Relaxed structures from a DFT study of interstitial F at the Σ5 (310)[001] symmetric tilt grain boundary in CsCl-type NiAl

They can include metastable forms and reference structures, such as a clean host or a free molecule. Learned potentials proposed many of the starting structures, and made any amorphous part.

A bicrystal and its third vector (Al84FNi84), relaxed in r2SCAN:
169
Lattice="8.5913 0 0 0 9.056 -0.0011 0 -0.0031 26.2344" pbc="T T T"
Ni 0.002 1.011 0
Ni 2.865 1.008 0.001
Ni 5.73 1.009 0.001
Al 1.433 5.39 0.001
Al 4.297 5.389 0.001
Al 7.162 5.39 0.001
Ni 0.002 7.19 1.18
Ni 2.864 7.189 1.18
Ni 5.73 7.189 1.18
Al 1.435 2.704 1.276
Al 4.297 2.704 1.276
Al 7.16 2.704 1.276
Al 4.297 9.049 1.847
Al 1.434 9.05 1.848
Al 7.161 9.05 1.848
Ni 0.002 4.563 2.007
Ni 2.866 4.563 2.008
Ni 5.729 4.563 2.008
Al 1.433 6.331 2.912
Al 4.298 6.332 2.91
Al 7.162 6.331 2.912
Ni 0.002 1.757 2.965
Ni 2.867 1.758 2.97
Ni 5.728 1.758 2.97
Ni 0.002 8.168 3.732
Ni 2.867 8.165 3.731
Ni 5.728 8.165 3.731
Al 1.433 3.611 3.853
Al 4.297 3.611 3.853
Al 7.161 3.611 3.853
Al 1.436 0.882 4.737
Al 4.298 0.88 4.739
Al 7.159 0.882 4.737
Ni 0.002 5.432 4.724
Ni 2.869 5.432 4.724
Ni 5.727 5.432 4.724
Al 1.437 7.258 5.584
Al 4.298 7.258 5.586
Al 7.158 7.258 5.584
Ni 0.002 2.683 5.682
Ni 2.869 2.685 5.689
Ni 5.726 2.685 5.689
Al 1.436 4.52 6.528
Al 4.297 4.519 6.539
Al 7.159 4.52 6.528
Ni 0.002 9.042 6.523
Ni 2.874 9.043 6.536
Ni 5.721 9.043 6.536
Ni 0.002 6.356 7.378
Ni 2.873 6.353 7.393
Ni 5.722 6.353 7.393
Al 1.435 1.768 7.484
Al 4.297 1.775 7.506
Al 7.16 1.768 7.484
Ni 0.002 3.602 8.326
Ni 2.858 3.602 8.336
Ni 5.738 3.602 8.336
Al 1.433 8.158 8.33
Al 7.163 8.158 8.33
Al 4.298 8.154 8.354
Al 1.412 5.439 9.199
Al 4.298 5.412 9.238
Al 7.184 5.439 9.199
Ni 0.002 0.855 9.343
Ni 2.865 0.869 9.366
Ni 5.73 0.869 9.366
Al 1.407 2.691 10.137
Al 7.188 2.691 10.137
Ni 0.002 7.285 10.115
Ni 2.835 7.272 10.112
Ni 5.76 7.272 10.112
Al 4.298 2.738 10.201
Ni 2.741 4.486 10.964
Ni 5.854 4.486 10.965
Ni 0.002 4.47 11.065
Al 1.422 9.034 11.239
Al 7.173 9.034 11.239
Al 4.298 0.043 11.253
Al 1.417 6.342 11.839
Al 7.178 6.342 11.839
Al 4.298 6.453 11.759
Ni 0.002 1.855 11.924
Ni 2.788 1.866 11.902
Ni 5.807 1.866 11.902
Al 4.298 3.289 13.126
Al 1.412 3.666 13.118
Al 7.183 3.666 13.118
F 4.298 5.165 13.112
Ni 0.002 8.052 13.119
Ni 2.879 8.075 13.12
Ni 5.716 8.075 13.12
Ni 0.002 1.848 14.311
Ni 2.786 1.856 14.333
Ni 5.81 1.856 14.333
Al 1.417 6.336 14.397
Al 7.178 6.336 14.397
Al 4.298 6.445 14.476
Al 4.298 0.037 14.988
Al 1.421 9.027 15.001
Al 7.174 9.026 15.001
Ni 0.002 4.464 15.17
Ni 2.744 4.479 15.268
Ni 5.851 4.479 15.269
Al 4.298 2.729 16.035
Al 1.407 2.685 16.099
Al 7.188 2.684 16.099
Ni 0.002 7.277 16.122
Ni 2.836 7.265 16.124
Ni 5.759 7.265 16.125
Ni 0.002 0.849 16.894
Ni 2.865 0.863 16.872
Ni 5.73 0.863 16.872
Al 1.412 5.432 17.037
Al 4.298 5.405 16.998
Al 7.183 5.432 17.037
Ni 0.002 3.596 17.909
Ni 2.858 3.595 17.899
Ni 5.737 3.595 17.899
Al 4.298 8.147 17.882
Al 1.433 8.151 17.906
Al 7.162 8.151 17.906
Al 4.298 1.769 18.731
Al 1.435 1.762 18.753
Al 7.16 1.762 18.753
Ni 2.873 6.346 18.843
Ni 5.722 6.346 18.843
Ni 0.002 6.349 18.857
Al 1.436 4.514 19.707
Al 4.298 4.512 19.697
Al 7.159 4.514 19.707
Ni 0.002 9.036 19.711
Ni 2.874 9.036 19.698
Ni 5.721 9.036 19.698
Ni 2.869 2.679 20.547
Ni 5.726 2.679 20.547
Ni 0.002 2.677 20.554
Al 1.437 7.252 20.652
Al 4.298 7.252 20.65
Al 7.158 7.252 20.652
Al 1.436 0.875 21.499
Al 4.298 0.874 21.497
Al 7.159 0.876 21.499
Ni 0.002 5.425 21.511
Ni 2.869 5.425 21.512
Ni 5.726 5.425 21.512
Al 1.434 3.604 22.384
Al 4.297 3.605 22.383
Al 7.161 3.604 22.384
Ni 0.002 8.161 22.504
Ni 2.867 8.159 22.504
Ni 5.728 8.159 22.504
Ni 0.002 1.751 23.272
Ni 2.867 1.752 23.266
Ni 5.728 1.752 23.266
Al 1.433 6.325 23.323
Al 4.298 6.326 23.325
Al 7.162 6.325 23.323
Ni 0.002 4.557 24.229
Ni 2.866 4.557 24.228
Ni 5.729 4.557 24.228
Al 1.434 9.044 24.385
Al 4.298 9.043 24.386
Al 7.161 9.044 24.385
Al 1.435 2.698 24.96
Al 4.297 2.698 24.96
Al 7.16 2.698 24.96
Ni 0.002 7.183 25.055
Ni 2.864 7.183 25.056
Ni 5.731 7.183 25.056
